Relaxed crystal structures

SrAg3O4 (Pm-3n), relaxed in r2SCAN:
{"group": "Pm-3n", "cell": {"a": 6.059}, "sites": [["Ag", "6c", 0.25, 0, 0.5], ["Sr", "2a", 0, 0, 0], ["O", "8e", 0.25, 0.25, 0.25]]}

YAg3O4 (Pm-3n), relaxed in r2SCAN:
{"group": "Pm-3n", "cell": {"a": 6.021}, "sites": [["Ag", "6c", 0.25, 0, 0.5], ["Y", "2a", 0, 0, 0], ["O", "8e", 0.25, 0.25, 0.25]]}

Ba3ZnO4 (Pnma), relaxed in r2SCAN:
{"group": "Pnma", "cell": {"a": 10.292, "b": 8.48, "c": 7.073}, "sites": [["Ba", "8d", 0.1576, 0.9805, 0.1135], ["Ba", "4c", 0.9726, 0.25, 0.4107], ["Zn", "4c", 0.1007, 0.25, 0.8142], ["O", "4c", 0.2684, 0.25, 0.9384], ["O", "4c", 0.971, 0.25, 0.0281], ["O", "8d", 0.0896, 0.0484, 0.6881]]}

NaAu3O4 (Pm-3n), relaxed in r2SCAN:
{"group": "Pm-3n", "cell": {"a": 5.926}, "sites": [["Na", "2a", 0, 0, 0], ["Au", "6c", 0.25, 0, 0.5], ["O", "8e", 0.25, 0.25, 0.25]]}

NaAu3O4 (P21/c), relaxed in r2SCAN:
{"group": "P2_1/c", "cell": {"a": 10.911, "b": 3.828, "c": 5.589, "beta": 101.18}, "sites": [["Au", "2a", 0, 0, 0], ["Na", "2b", 0.5, 0, 0], ["Au", "4e", 0.2565, -0.0056, 0.418], ["O", "4e", 0.1574, 0.2722, 0.1428], ["O", "4e", 0.3583, 0.7386, 0.7017]]}

NaAu3O4 (P21/c), relaxed in r2SCANh:
{"group": "P2_1/c", "cell": {"a": 10.923, "b": 3.805, "c": 5.563, "beta": 100.63}, "sites": [["Au", "2a", 0, 0, 0], ["Na", "2b", 0.5, 0, 0], ["Au", "4e", 0.2574, -0.0053, 0.4154], ["O", "4e", 0.1594, 0.2636, 0.1378], ["O", "4e", 0.3583, 0.7461, 0.7005]]}

NaAu3O4 (Pm-3n), relaxed in r2SCANh:
{"group": "Pm-3n", "cell": {"a": 5.908}, "sites": [["Na", "2a", 0, 0, 0], ["Au", "6c", 0.25, 0, 0.5], ["O", "8e", 0.25, 0.25, 0.25]]}
